Relaxed crystal structures

CeSnI6 (P-31c), relaxed in r2SCAN+rVV10:
{"group": "P-31c", "cell": {"a": 7.497, "c": 13.83}, "sites": [["Ce", "2c", "1/3", "2/3", 0.25], ["Sn", "2b", 0, 0, 0], ["I", "12i", -0.0074, 0.3425, 0.1261]]}

ThSnI6 (P-31c), relaxed in r2SCAN:
{"group": "P-31c", "cell": {"a": 7.69, "c": 14.16}, "sites": [["Th", "2c", "1/3", "2/3", 0.25], ["Sn", "2b", 0, 0, 0], ["I", "12i", -0.0011, 0.3426, 0.126]]}

InTaI6 (P-31c), relaxed in r2SCAN+rVV10:
{"group": "P-31c", "cell": {"a": 7.312, "c": 13.552}, "sites": [["Ta", "2c", "1/3", "2/3", 0.25], ["In", "2b", 0, 0, 0], ["I", "12i", 0.0126, 0.3706, 0.1334]]}

AgNbI6 (P-31c), relaxed in r2SCAN+rVV10:
{"group": "P-31c", "cell": {"a": 7.07, "c": 12.956}, "sites": [["Nb", "2c", "1/3", "2/3", 0.25], ["Ag", "2b", 0, 0, 0], ["I", "12i", 0.0058, 0.3525, 0.1284]]}

PdSnI6 (P-31c), relaxed in r2SCAN+rVV10:
{"group": "P-31c", "cell": {"a": 6.997, "c": 13.355}, "sites": [["Pd", "2c", "1/3", "2/3", 0.25], ["Sn", "2b", 0, 0, 0], ["I", "12i", 0.0057, 0.3592, 0.1316]]}

PtSnI6 (R-3), relaxed in r2SCAN+rVV10:
{"group": "R-3", "cell": {"a": 7.062, "c": 20.112}, "sites": [["Pt", "3a", 0, 0, 0], ["Sn", "3b", 0, 0, 0.5], ["I", "18f", -0.0292, 0.2967, 0.0772]]}

AgSbI6 (P-31c), relaxed in r2SCAN+rVV10:
{"group": "P-31c", "cell": {"a": 7.111, "c": 13.403}, "sites": [["Sb", "2c", "1/3", "2/3", 0.25], ["Ag", "2b", 0, 0, 0], ["I", "12i", -0.005, 0.3363, 0.1243]]}

InTaI6 (R-3), relaxed in r2SCAN:
{"group": "R-3", "cell": {"a": 7.488, "c": 20.746}, "sites": [["Ta", "3a", 0, 0, 0], ["In", "3b", 0, 0, 0.5], ["I", "18f", -0.0362, 0.2828, 0.0761]]}

AuNbI6 (P-31c), relaxed in r2SCAN+rVV10:
{"group": "P-31c", "cell": {"a": 7.016, "c": 12.893}, "sites": [["Nb", "2c", "1/3", "2/3", 0.25], ["Au", "2b", 0, 0, 0], ["I", "12i", 0.0026, 0.35, 0.1279]]}

AuNbI6 (R-3), relaxed in r2SCAN:
{"group": "R-3", "cell": {"a": 7.127, "c": 19.55}, "sites": [["Nb", "3a", 0, 0, 0], ["Au", "3b", 0, 0, 0.5], ["I", "18f", -0.007, 0.3159, 0.0811]]}

AuNbI6 (C2/m), relaxed in r2SCAN+rVV10:
{"group": "C2/m", "cell": {"a": 7.92, "b": 11.801, "c": 6.504, "beta": 95.66}, "sites": [["Nb", "2a", 0, 0, 0], ["Au", "2b", 0, 0.5, 0], ["I", "4i", 0.3003, 0, 0.2889], ["I", "8j", -0.1333, 0.1636, 0.231]]}

AuNbI6 (Cc), relaxed in r2SCAN+rVV10:
{"group": "Cc", "cell": {"a": 7.252, "b": 12.512, "c": 13.044, "beta": 91.84}, "sites": [["Nb", "4a", 0.5, 0.1564, 0.25], ["Au", "4a", 0.0977, 0.2373, -0.0569], ["I", "4a", 0.1472, 0.1412, 0.124], ["I", "4a", -0.378, 0.0031, 0.1192], ["I", "4a", 0.117, -0.1832, 0.133], ["I", "4a", -0.1701, -0.1306, -0.1375], ["I", "4a", 0.3228, -0.0074, -0.1357], ["I", "4a", -0.2199, 0.186, -0.1449]]}

AuNbI6 (C2/c), relaxed in r2SCAN+rVV10:
{"group": "C2/c", "cell": {"a": 7.028, "b": 12.87, "c": 13.762, "beta": 91.83}, "sites": [["Au", "4a", 0, 0, 0], ["Nb", "4e", 0, 0.2086, 0.25], ["I", "8f", 0.2983, 0.5315, 0.1493], ["I", "8f", 0.2934, 0.1784, 0.1305], ["I", "8f", 0.3272, 0.16, 0.6279]]}
